Relaxed surfaces of MgPd2Li2 (I4/mmm)

Miller indices refer to the conventional cell with roughly a = 3.0 Å, c = 16.3 Å. A slab's termination, or an adsorbate's site, needn't be the most stable one. Unless it was free, the lattice is the bulk crystal's, which may come from another functional.

A (001) slab (2 Li, 1 Mg and 2 Pd atoms), relaxed in r2SCAN:
5
Lattice="3.0686 0 0 0 3.0686 0 0 0 20.4138" pbc="T T F"
Li 0 0 7.125
Pd 1.534 1.534 8.594
Mg 0 0 10.207
Pd 1.534 1.534 11.819
Li 0 0 13.289

A (001) slab with H added as an adsorbate (1 H, 8 Li, 4 Mg and 8 Pd atoms), relaxed in r2SCAN with the first 12 atoms held:
21
Lattice="6.1373 0 0 0 6.1373 0 0 0 20.4138" pbc="T T F"
Li 0 0 5.875
Li 3.069 0 5.875
Li 0 3.069 5.875
Li 3.069 3.069 5.875
Pd 1.534 1.534 7.344
Pd 4.603 1.534 7.344
Pd 1.534 4.603 7.344
Pd 4.603 4.603 7.344
Mg 0 0 8.957
Mg 3.069 0 8.957
Mg 0 3.069 8.957
Mg 3.069 3.069 8.957
Pd 4.603 1.534 10.54
Pd 1.534 4.603 10.54
Pd 1.534 1.534 10.639
Pd 4.603 4.603 10.602
Li 0.027 0.027 12.063
Li 3.041 0.027 12.063
Li 0.027 3.041 12.063
Li 3.041 3.041 12.063
H 1.534 1.534 12.379

A (001) slab with H added as an adsorbate (1 H, 8 Li, 4 Mg and 8 Pd atoms), relaxed in r2SCAN with the first 12 atoms held:
21
Lattice="6.1373 0 0 0 6.1373 0 0 0 20.4138" pbc="T T F"
Li 0 0 5.875
Li 3.069 0 5.875
Li 0 3.069 5.875
Li 3.069 3.069 5.875
Pd 1.534 1.534 7.344
Pd 4.603 1.534 7.344
Pd 1.534 4.603 7.344
Pd 4.603 4.603 7.344
Mg 0 0 8.957
Mg 3.069 0 8.957
Mg 0 3.069 8.957
Mg 3.069 3.069 8.957
Pd 4.603 1.57 10.576
Pd 4.603 4.567 10.576
Pd 1.534 1.601 10.654
Pd 1.534 4.536 10.654
H 1.534 0 11.376
Li 3.188 0 12.077
Li 6.018 0 12.077
Li 3.114 3.069 12.123
Li 6.092 3.069 12.123

A (001) slab with CO added as an adsorbate (1 C, 8 Li, 4 Mg, 1 O and 8 Pd atoms), relaxed in r2SCAN with the first 12 atoms held:
22
Lattice="6.1373 0 0 0 6.1373 0 0 0 20.4138" pbc="T T F"
Li 0 0 5.875
Li 3.069 0 5.875
Li 0 3.069 5.875
Li 3.069 3.069 5.875
Pd 1.534 1.534 7.344
Pd 4.603 1.534 7.344
Pd 1.534 4.603 7.344
Pd 4.603 4.603 7.344
Mg 0 0 8.957
Mg 3.069 0 8.957
Mg 0 3.069 8.957
Mg 3.069 3.069 8.957
Pd 4.591 1.534 10.512
Pd 1.565 4.603 10.589
Pd 4.604 4.603 10.605
Pd 1.572 1.534 10.671
Li 6.115 0.015 12.094
Li 6.115 3.052 12.094
Li 3.161 0.006 12.193
Li 3.161 3.063 12.194
C 1.517 1.535 12.67
O 2.489 1.537 13.418

A (001) slab with CO added as an adsorbate (1 C, 8 Li, 4 Mg, 1 O and 8 Pd atoms), relaxed in r2SCAN with the first 12 atoms held:
22
Lattice="6.1373 0 0 0 6.1373 0 0 0 20.4138" pbc="T T F"
Li 0 0 5.875
Li 3.069 0 5.875
Li 0 3.069 5.875
Li 3.069 3.069 5.875
Pd 1.534 1.534 7.344
Pd 4.603 1.534 7.344
Pd 1.534 4.603 7.344
Pd 4.603 4.603 7.344
Mg 0 0 8.957
Mg 3.069 0 8.957
Mg 0 3.069 8.957
Mg 3.069 3.069 8.957
Pd 1.529 1.54 10.571
Pd 4.608 1.541 10.572
Pd 1.528 4.598 10.572
Pd 4.609 4.597 10.572
Li 3.069 -0.001 12.038
Li 0 0.002 12.052
Li 3.067 3.069 12.052
Li 0.002 3.067 12.181
C 0.093 2.975 14.311
O 0.162 2.907 15.443
